Relaxed crystal structures

Ba2BiZnO6 (Fm-3m), relaxed in r2SCAN:
{"group": "Fm-3m", "cell": {"a": 8.306}, "sites": [["Ba", "8c", 0.25, 0.25, 0.25], ["Zn", "4a", 0, 0, 0], ["Bi", "4b", 0.5, 0.5, 0.5], ["O", "24e", 0.2478, 0, 0]]}

Ba2AgBiO6 (Fm-3m), relaxed in r2SCAN:
{"group": "Fm-3m", "cell": {"a": 8.435}, "sites": [["Ba", "8c", 0.25, 0.25, 0.25], ["Ag", "4a", 0, 0, 0], ["Bi", "4b", 0.5, 0.5, 0.5], ["O", "24e", 0.2506, 0, 0]]}

KBa7Bi4Sc4O24 (P-43m), relaxed in r2SCAN:
{"group": "P-43m", "cell": {"a": 8.38}, "sites": [["K", "1a", 0, 0, 0], ["Ba", "1b", 0.5, 0.5, 0.5], ["Ba", "3c", 0, 0.5, 0.5], ["Ba", "3d", 0.5, 0, 0], ["Sc", "4e", 0.2484, 0.2484, 0.2484], ["Bi", "4e", 0.751, 0.751, 0.751], ["O", "12i", 0.2546, 0.2546, -0.0001], ["O", "12i", 0.2507, 0.2507, 0.5002]]}

RbBa7Lu4Bi4O24 (P-43m), relaxed in r2SCAN:
{"group": "P-43m", "cell": {"a": 8.527}, "sites": [["Rb", "1a", 0, 0, 0], ["Ba", "1b", 0.5, 0.5, 0.5], ["Ba", "3c", 0, 0.5, 0.5], ["Ba", "3d", 0.5, 0, 0], ["Lu", "4e", 0.2487, 0.2487, 0.2487], ["Bi", "4e", 0.7499, 0.7499, 0.7499], ["O", "12i", 0.2568, 0.2568, -0.0052], ["O", "12i", 0.2515, 0.2515, 0.5038]]}

Bi12AlO20 (I23), relaxed in r2SCAN:
{"group": "I23", "cell": {"a": 10.104}, "sites": [["Al", "2a", 0, 0, 0], ["Bi", "24f", 0.1747, 0.3156, 0.0106], ["O", "24f", 0.1336, 0.2518, 0.4839], ["O", "8c", 0.1914, 0.1914, 0.1914], ["O", "8c", 0.898, 0.898, 0.898]]}

Ba8Bi5Mg3O24 (Pm-3m), relaxed in r2SCAN:
{"group": "Pm-3m", "cell": {"a": 8.391}, "sites": [["Ba", "8g", 0.2561, 0.2561, 0.2561], ["Mg", "3c", 0, 0.5, 0.5], ["Bi", "1a", 0, 0, 0], ["Bi", "3d", 0.5, 0, 0], ["Bi", "1b", 0.5, 0.5, 0.5], ["O", "6e", 0.2457, 0, 0], ["O", "12h", 0.2468, 0.5, 0], ["O", "6f", 0.2497, 0.5, 0.5]]}

K5Ba3Bi4Hf4O24 (P-43m), relaxed in r2SCAN:
{"group": "P-43m", "cell": {"a": 8.329}, "sites": [["K", "1a", 0, 0, 0], ["K", "1b", 0.5, 0.5, 0.5], ["Ba", "3c", 0, 0.5, 0.5], ["K", "3d", 0.5, 0, 0], ["Hf", "4e", 0.2482, 0.2482, 0.2482], ["Bi", "4e", 0.7511, 0.7511, 0.7511], ["O", "12i", 0.2543, 0.2543, 0.0013], ["O", "12i", 0.2507, 0.2507, 0.4987]]}

K5Ba3Bi4Zr4O24 (P-43m), relaxed in r2SCAN:
{"group": "P-43m", "cell": {"a": 8.359}, "sites": [["K", "1a", 0, 0, 0], ["K", "1b", 0.5, 0.5, 0.5], ["Ba", "3c", 0, 0.5, 0.5], ["K", "3d", 0.5, 0, 0], ["Zr", "4e", 0.2481, 0.2481, 0.2481], ["Bi", "4e", 0.7509, 0.7509, 0.7509], ["O", "12i", 0.2544, 0.2544, 0.0004], ["O", "12i", 0.2507, 0.2507, 0.4995]]}

RbK4Ba3Bi4Hf4O24 (P-43m), relaxed in r2SCAN:
{"group": "P-43m", "cell": {"a": 8.339}, "sites": [["K", "1a", 0, 0, 0], ["Rb", "1b", 0.5, 0.5, 0.5], ["Ba", "3c", 0, 0.5, 0.5], ["K", "3d", 0.5, 0, 0], ["Hf", "4e", 0.2476, 0.2476, 0.2476], ["Bi", "4e", 0.7513, 0.7513, 0.7513], ["O", "12i", 0.2538, 0.2538, 0.0013], ["O", "12i", 0.249, 0.249, 0.4986]]}

K5Ba3Bi4Hf4O24 (P-43m), relaxed in LDA:
{"group": "P-43m", "cell": {"a": 8.235}, "sites": [["K", "1a", 0, 0, 0], ["K", "1b", 0.5, 0.5, 0.5], ["Ba", "3c", 0, 0.5, 0.5], ["K", "3d", 0.5, 0, 0], ["Hf", "4e", 0.2485, 0.2485, 0.2485], ["Bi", "4e", 0.751, 0.751, 0.751], ["O", "12i", 0.2549, 0.2549, 0.002], ["O", "12i", 0.251, 0.251, 0.4981]]}

K5Ba3Bi4Hf4O24 (P-42m), relaxed in r2SCAN:
{"group": "P-42m", "cell": {"a": 8.328, "c": 8.341}, "sites": [["K", "1a", 0, 0, 0], ["Ba", "1d", 0.5, 0.5, 0], ["Ba", "2e", 0.5, 0, 0], ["K", "1b", 0.5, 0.5, 0.5], ["K", "1c", 0, 0, 0.5], ["K", "2f", 0.5, 0, 0.5], ["Hf", "4n", 0.2482, 0.2482, 0.2554], ["Bi", "4n", 0.751, 0.751, 0.747], ["O", "4n", 0.2535, 0.2535, 0.0012], ["O", "4n", 0.2505, 0.2505, 0.4987], ["O", "8o", 0.2544, 0.0014, 0.2446], ["O", "8o", 0.2508, 0.4987, 0.2412]]}
